Relaxed structures: Fm-3m HgF2(110) on P4mm BaTiO3(100)

3 cells of HgF2(110) on 4 of BaTiO3(100), with [1-10] along [010]; the film is strained by +1.5% and −2.8% in the plane and +0.6% along its normal. The learned potential PET-MAD placed the film on the substrate, for up to three pairs of terminations. DFT then relaxed up to 6 Å on each side of the interface, with the rest of the substrate held and the rest of the film rigid, and the same atoms of each slab alone.

The interface (20 Ba, 72 F, 36 Hg, 60 O and 20 Ti atoms), relaxed in r2SCAN+rVV10:
208
Lattice="3.9762 0 0 0 16.1516 0 0 0 56" pbc="T T F"
Ba 0.01 0.02 7.109
O 1.981 1.968 7.064
Ba 0.01 4.058 7.109
O 1.981 6.006 7.064
Ba 0.01 8.096 7.109
O 1.981 10.044 7.064
Ba 0.01 12.134 7.109
O 1.981 14.082 7.064
O 3.968 1.98 8.975
Ti 2.004 2.074 8.957
O 1.986 3.969 8.967
O 3.968 6.018 8.975
Ti 2.004 6.112 8.957
O 1.986 8.007 8.967
O 3.968 10.056 8.975
Ti 2.004 10.15 8.957
O 1.986 12.045 8.967
O 3.968 14.093 8.975
Ti 2.004 14.188 8.957
O 1.986 16.083 8.967
Ba 0.004 0.014 11.014
O 1.986 1.972 11.004
Ba 0.004 4.052 11.014
O 1.986 6.01 11.004
Ba 0.004 8.089 11.014
O 1.986 10.048 11.004
Ba 0.004 12.127 11.014
O 1.986 14.086 11.004
O 0 1.974 12.975
Ti 1.988 2.087 12.975
O 1.988 3.953 12.975
O 0 6.012 12.975
Ti 1.988 6.125 12.975
O 1.988 7.991 12.975
O 0 10.05 12.975
Ti 1.988 10.163 12.975
O 1.988 12.029 12.975
O 0 14.088 12.975
Ti 1.988 14.201 12.975
O 1.988 16.067 12.975
Ba 0 0.013 14.963
O 1.988 1.974 14.963
Ba 0 4.051 14.963
O 1.988 6.012 14.963
Ba 0 8.088 14.963
O 1.988 10.05 14.963
Ba 0 12.126 14.963
O 1.988 14.088 14.963
O 0 1.974 16.951
Ti 1.988 2.087 16.951
O 1.988 3.953 16.951
O 0 6.012 16.951
Ti 1.988 6.125 16.951
O 1.988 7.991 16.951
O 0 10.05 16.951
Ti 1.988 10.163 16.951
O 1.988 12.029 16.951
O 0 14.088 16.951
Ti 1.988 14.201 16.951
O 1.988 16.067 16.951
Ba 0 0.013 18.939
O 1.988 1.974 18.939
Ba 0 4.051 18.939
O 1.988 6.012 18.939
Ba 0 8.088 18.939
O 1.988 10.05 18.939
Ba 0 12.126 18.939
O 1.988 14.088 18.939
O 0.035 1.958 20.935
Ti 1.934 2.071 20.911
O 1.996 3.925 20.911
O 0.019 6.017 20.909
Ti 1.953 6.161 20.896
O 1.986 7.986 20.899
O 3.946 10.05 20.921
Ti 2.043 10.178 20.936
O 1.995 12.028 20.935
Ti 1.931 14.199 20.944
O 2.005 16.052 20.929
O 0.042 14.088 20.952
Ba 3.966 4.081 22.838
O 1.998 1.934 22.914
O 1.991 6.053 22.89
O 1.967 9.998 22.897
Ba 3.97 0.006 22.982
Ba 0.001 8.099 22.953
Ba 0.016 12.104 22.964
O 2.003 14.069 22.959
O 1.984 3.983 24.557
Ti 1.985 2.264 24.816
Ti 1.965 6.094 24.821
O 1.99 15.983 24.845
O 0.005 6.052 24.902
O 1.978 7.918 24.946
O 3.911 10.006 24.88
Ti 2.082 10.12 24.888
O 1.974 11.945 24.851
Ti 1.994 14.234 24.92
O 0.003 1.959 24.973
O 0.006 13.915 25.059
F 2.001 5.468 26.673
Hg 0.025 12.258 26.66
F 1.992 2.623 26.776
F 1.871 10.194 26.803
Hg 0.006 7.202 26.945
F 2.001 13.728 26.871
Hg 0.003 1.215 27.127
F 1.988 0.127 27.424
F 1.996 7.671 27.84
F 3.924 11.129 28.546
F 0.01 2.965 28.824
Hg 1.999 4.297 28.818
F 0.013 5.64 28.811
Hg 1.997 9.671 29.034
F 0.027 13.642 28.998
Hg 2.008 14.923 29.117
F 0.019 0.201 29.173
F 0.021 8.51 29.196
F 1.994 2.977 30.847
F 2.011 5.614 30.85
F 1.985 11.059 30.834
Hg 0.007 1.664 30.93
Hg 0.021 6.931 30.888
Hg 0.003 12.346 30.902
F 1.996 0.28 31.006
F 2.012 8.286 31.014
F 1.998 13.641 30.971
F 0.002 0.265 32.869
F 0.002 2.957 32.869
Hg 1.99 4.302 32.869
F 0.002 5.648 32.869
F 0.002 8.34 32.869
Hg 1.99 9.686 32.869
F 0.002 11.032 32.869
F 0.002 13.724 32.869
Hg 1.99 15.07 32.869
F 1.99 0.265 34.84
Hg 0.002 1.611 34.84
F 1.99 2.957 34.84
F 1.99 5.648 34.84
Hg 0.002 6.994 34.84
F 1.99 8.34 34.84
F 1.99 11.032 34.84
Hg 0.002 12.378 34.84
F 1.99 13.724 34.84
F 0.002 0.265 36.812
F 0.002 2.957 36.812
Hg 1.99 4.302 36.812
F 0.002 5.648 36.812
F 0.002 8.34 36.812
Hg 1.99 9.686 36.812
F 0.002 11.032 36.812
F 0.002 13.724 36.812
Hg 1.99 15.07 36.812
F 1.99 0.265 38.783
Hg 0.002 1.611 38.783
F 1.99 2.957 38.783
F 1.99 5.648 38.783
Hg 0.002 6.994 38.783
F 1.99 8.34 38.783
F 1.99 11.032 38.783
Hg 0.002 12.378 38.783
F 1.99 13.724 38.783
F 0.002 0.265 40.754
F 0.002 2.957 40.754
Hg 1.99 4.302 40.754
F 0.002 5.648 40.754
F 0.002 8.34 40.754
Hg 1.99 9.686 40.754
F 0.002 11.032 40.754
F 0.002 13.724 40.754
Hg 1.99 15.07 40.754
F 1.99 0.265 42.725
Hg 0.002 1.611 42.725
F 1.99 2.957 42.725
F 1.99 5.648 42.725
Hg 0.002 6.994 42.725
F 1.99 8.34 42.725
F 1.99 11.032 42.725
Hg 0.002 12.378 42.725
F 1.99 13.724 42.725
F 0.09 0.255 44.694
F 3.888 2.963 44.688
Hg 1.989 4.301 44.689
F 0.09 5.638 44.694
F 3.888 8.347 44.688
Hg 1.989 9.685 44.689
F 0.09 11.022 44.694
F 3.888 13.731 44.688
Hg 1.989 15.069 44.689
F 2.204 0.296 46.666
Hg 3.97 1.609 46.73
F 1.764 2.926 46.663
F 2.204 5.68 46.666
Hg 3.97 6.993 46.73
F 1.764 8.31 46.663
F 2.204 11.064 46.666
Hg 3.97 12.377 46.73
F 1.764 13.694 46.663
Hg 1.976 4.298 48.71
Hg 1.976 9.682 48.71
Hg 1.976 15.066 48.71
F 0.42 0.233 48.809
F 3.539 2.983 48.81
F 0.42 5.616 48.809
F 3.539 8.367 48.81
F 0.42 11 48.809
F 3.539 13.751 48.81

The strained slab of Fm-3m HgF2(110) alone (72 F and 36 Hg atoms), relaxed in r2SCAN+rVV10:
108
Lattice="3.9762 0 0 0 16.1516 0 0 0 35.84" pbc="T T F"
F 1.558 2.803 6.945
F 2.421 10.944 6.948
F 1.55 13.577 6.94
F 2.414 0.188 6.952
Hg 3.974 1.494 7.045
F 2.421 5.566 6.953
F 1.555 8.195 6.956
Hg 3.973 12.259 7.049
Hg 0.002 6.878 7.052
Hg 1.989 4.18 9.015
Hg 1.987 9.571 9.017
Hg 1.99 14.951 9.01
F 0.215 0.118 9.057
F 3.762 2.855 9.067
F 0.212 5.503 9.069
F 3.762 8.248 9.062
F 0.205 10.886 9.065
F 3.768 13.623 9.064
F 2.09 0.147 11.027
Hg 0.003 1.484 11.046
F 1.891 2.826 11.027
F 2.087 5.528 11.019
Hg 0 6.873 11.039
F 1.888 8.219 11.02
F 2.084 10.917 11.03
Hg 3.974 12.254 11.04
F 1.885 13.595 11.018
F 0.003 0.139 12.993
F 0.003 2.831 12.993
Hg 1.991 4.177 12.993
F 0.003 5.523 12.993
F 0.003 8.215 12.993
Hg 1.991 9.561 12.993
F 0.003 10.907 12.993
F 0.003 13.599 12.993
Hg 1.991 14.945 12.993
F 1.991 0.139 14.964
Hg 0.003 1.485 14.964
F 1.991 2.831 14.964
F 1.991 5.523 14.964
Hg 0.003 6.869 14.964
F 1.991 8.215 14.964
F 1.991 10.907 14.964
Hg 0.003 12.253 14.964
F 1.991 13.599 14.964
F 0.003 0.139 16.936
F 0.003 2.831 16.936
Hg 1.991 4.177 16.936
F 0.003 5.523 16.936
F 0.003 8.215 16.936
Hg 1.991 9.561 16.936
F 0.003 10.907 16.936
F 0.003 13.599 16.936
Hg 1.991 14.945 16.936
F 1.991 0.139 18.907
Hg 0.003 1.485 18.907
F 1.991 2.831 18.907
F 1.991 5.523 18.907
Hg 0.003 6.869 18.907
F 1.991 8.215 18.907
F 1.991 10.907 18.907
Hg 0.003 12.253 18.907
F 1.991 13.599 18.907
F 0.003 0.139 20.878
F 0.003 2.831 20.878
Hg 1.991 4.177 20.878
F 0.003 5.523 20.878
F 0.003 8.215 20.878
Hg 1.991 9.561 20.878
F 0.003 10.907 20.878
F 0.003 13.599 20.878
Hg 1.991 14.945 20.878
F 1.991 0.139 22.849
Hg 0.003 1.485 22.849
F 1.991 2.831 22.849
F 1.991 5.523 22.849
Hg 0.003 6.869 22.849
F 1.991 8.215 22.849
F 1.991 10.907 22.849
Hg 0.003 12.253 22.849
F 1.991 13.599 22.849
F 0.09 0.129 24.818
F 3.888 2.838 24.811
Hg 1.99 4.176 24.813
F 0.09 5.513 24.818
F 3.888 8.222 24.811
Hg 1.99 9.56 24.813
F 0.09 10.897 24.818
F 3.888 13.606 24.811
Hg 1.99 14.944 24.813
F 2.204 0.171 26.79
F 1.765 2.8 26.787
F 2.204 5.555 26.79
F 1.765 8.184 26.787
F 2.204 10.939 26.79
F 1.765 13.568 26.787
Hg 3.971 1.483 26.854
Hg 3.971 6.867 26.854
Hg 3.971 12.251 26.854
Hg 1.977 4.172 28.834
Hg 1.977 9.556 28.834
Hg 1.977 14.94 28.834
F 0.421 0.107 28.933
F 3.539 2.857 28.934
F 0.421 5.491 28.933
F 3.539 8.241 28.934
F 0.421 10.875 28.933
F 3.539 13.625 28.934

The interface (20 Ba, 72 F, 36 Hg, 60 O and 20 Ti atoms), relaxed in r2SCAN+rVV10:
208
Lattice="3.9762 0 0 0 16.1516 0 0 0 56" pbc="T T F"
O 0.096 1.929 6.868
O 2.035 3.887 6.89
O 0.096 5.967 6.868
O 2.035 7.925 6.89
O 0.096 10.005 6.868
O 2.035 11.963 6.89
O 0.096 14.043 6.868
O 2.035 16.001 6.89
Ti 1.912 2.096 7
Ti 1.912 6.134 7
Ti 1.912 10.172 7
Ti 1.912 14.21 7
Ba 3.957 0.009 8.8
Ba 3.957 4.047 8.8
Ba 3.957 8.084 8.8
Ba 3.957 12.122 8.8
O 2.011 1.966 8.88
O 2.011 6.004 8.88
O 2.011 10.042 8.88
O 2.011 14.08 8.88
O 0.048 1.962 10.868
Ti 1.919 2.101 10.885
O 2.007 3.935 10.87
O 0.048 6 10.868
Ti 1.919 6.139 10.885
O 2.007 7.973 10.87
O 0.048 10.038 10.868
Ti 1.919 10.177 10.885
O 2.007 12.011 10.87
O 0.048 14.076 10.868
Ti 1.919 14.215 10.885
O 2.007 16.049 10.87
Ba 0 0.013 12.853
O 1.988 1.974 12.853
Ba 0 4.051 12.853
O 1.988 6.012 12.853
Ba 0 8.088 12.853
O 1.988 10.05 12.853
Ba 0 12.126 12.853
O 1.988 14.088 12.853
O 0 1.974 14.841
Ti 1.988 2.087 14.841
O 1.988 3.953 14.841
O 0 6.012 14.841
Ti 1.988 6.125 14.841
O 1.988 7.991 14.841
O 0 10.05 14.841
Ti 1.988 10.163 14.841
O 1.988 12.029 14.841
O 0 14.088 14.841
Ti 1.988 14.201 14.841
O 1.988 16.067 14.841
Ba 0 0.013 16.829
O 1.988 1.974 16.829
Ba 0 4.051 16.829
O 1.988 6.012 16.829
Ba 0 8.088 16.829
O 1.988 10.05 16.829
Ba 0 12.126 16.829
O 1.988 14.088 16.829
O 0 1.974 18.818
Ti 1.988 2.087 18.818
O 1.988 3.953 18.818
O 0 6.012 18.818
Ti 1.988 6.125 18.818
O 1.988 7.991 18.818
O 0 10.05 18.818
Ti 1.988 10.163 18.818
O 1.988 12.029 18.818
O 0 14.088 18.818
Ti 1.988 14.201 18.818
O 1.988 16.067 18.818
O 1.983 10.015 20.742
Ba 0 12.127 20.747
O 1.995 14.103 20.735
Ba 3.969 8.092 20.806
Ba 3.974 16.148 20.798
O 1.996 2.011 20.866
Ba 3.966 4.05 20.871
O 1.993 5.992 20.869
O 3.967 10.075 22.723
O 1.99 12.064 22.695
O 0.017 14.097 22.717
Ti 1.932 2.027 22.85
O 1.991 7.984 22.825
Ti 1.987 10.196 22.782
Ti 1.982 14.167 22.784
O 2.005 16.094 22.794
O 0.045 1.954 22.889
O 0.038 6.011 22.902
Ti 1.931 6.139 22.876
O 2.008 3.924 22.961
O 1.966 10.141 24.632
Ba 0.002 12.137 24.649
O 2.011 14.017 24.621
Ba 0.005 16 24.726
Ba 3.958 8.258 24.756
O 2.009 1.844 24.942
Ba 3.967 4.002 24.898
O 2.004 6.12 24.933
Hg 2.003 1.392 27.145
Hg 1.995 6.506 27.142
F 3.699 10.709 27.084
F 0.309 13.264 27.146
F 0.015 2.665 27.206
F 0.006 5.238 27.234
F 0.024 7.983 27.293
F 0.012 16.055 27.282
Hg 1.995 11.963 27.424
F 1.989 7.882 29.126
F 2.018 16.114 29.125
F 2.005 2.592 29.182
Hg 0.013 3.926 29.199
F 1.999 5.264 29.174
Hg 3.936 9.222 29.191
F 1.914 10.563 29.244
F 2.114 13.403 29.23
Hg 0.074 14.767 29.17
Hg 2.013 1.238 31.14
F 0.023 2.575 31.144
F 0.011 5.268 31.145
Hg 1.998 6.601 31.137
F 3.95 10.639 31.096
F 0.072 13.352 31.106
F 0.007 7.934 31.163
Hg 2.004 12 31.175
F 0.027 16.049 31.155
F 2.007 2.575 33.093
Hg 0.019 3.921 33.093
F 2.007 5.267 33.093
F 2.007 7.959 33.093
Hg 0.019 9.305 33.093
F 2.007 10.651 33.093
F 2.007 13.343 33.093
Hg 0.019 14.688 33.093
F 2.007 16.035 33.093
Hg 2.007 1.229 35.064
F 0.019 2.575 35.064
F 0.019 5.267 35.064
Hg 2.007 6.613 35.064
F 0.019 7.959 35.064
F 0.019 10.651 35.064
Hg 2.007 11.997 35.064
F 0.019 13.343 35.064
F 0.019 16.035 35.064
F 2.007 2.575 37.035
Hg 0.019 3.921 37.035
F 2.007 5.267 37.035
F 2.007 7.959 37.035
Hg 0.019 9.305 37.035
F 2.007 10.651 37.035
F 2.007 13.343 37.035
Hg 0.019 14.688 37.035
F 2.007 16.035 37.035
Hg 2.007 1.229 39.006
F 0.019 2.575 39.006
F 0.019 5.267 39.006
Hg 2.007 6.613 39.006
F 0.019 7.959 39.006
F 0.019 10.651 39.006
Hg 2.007 11.997 39.006
F 0.019 13.343 39.006
F 0.019 16.035 39.006
F 2.007 2.575 40.977
Hg 0.019 3.921 40.977
F 2.007 5.267 40.977
F 2.007 7.959 40.977
Hg 0.019 9.305 40.977
F 2.007 10.651 40.977
F 2.007 13.343 40.977
Hg 0.019 14.688 40.977
F 2.007 16.035 40.977
Hg 2.007 1.229 42.948
F 0.019 2.575 42.948
F 0.019 5.267 42.948
Hg 2.007 6.613 42.948
F 0.019 7.959 42.948
F 0.019 10.651 42.948
Hg 2.007 11.997 42.948
F 0.019 13.343 42.948
F 0.019 16.035 42.948
F 1.917 2.582 44.911
Hg 0.018 3.92 44.913
F 2.095 5.257 44.917
F 1.917 7.965 44.911
Hg 0.018 9.303 44.913
F 2.095 10.641 44.917
F 1.917 13.349 44.911
Hg 0.018 14.687 44.913
F 2.095 16.024 44.917
F 3.77 2.544 46.886
F 0.233 5.299 46.89
F 3.77 7.928 46.886
F 0.233 10.683 46.89
F 3.77 13.312 46.886
F 0.233 16.067 46.89
Hg 2 1.227 46.954
Hg 2 6.611 46.954
Hg 2 11.995 46.954
Hg 0.005 3.916 48.933
Hg 0.005 9.3 48.933
Hg 0.005 14.684 48.933
F 1.568 2.601 49.034
F 2.425 5.235 49.032
F 1.568 7.985 49.034
F 2.425 10.619 49.032
F 1.568 13.369 49.034
F 2.425 16.002 49.032
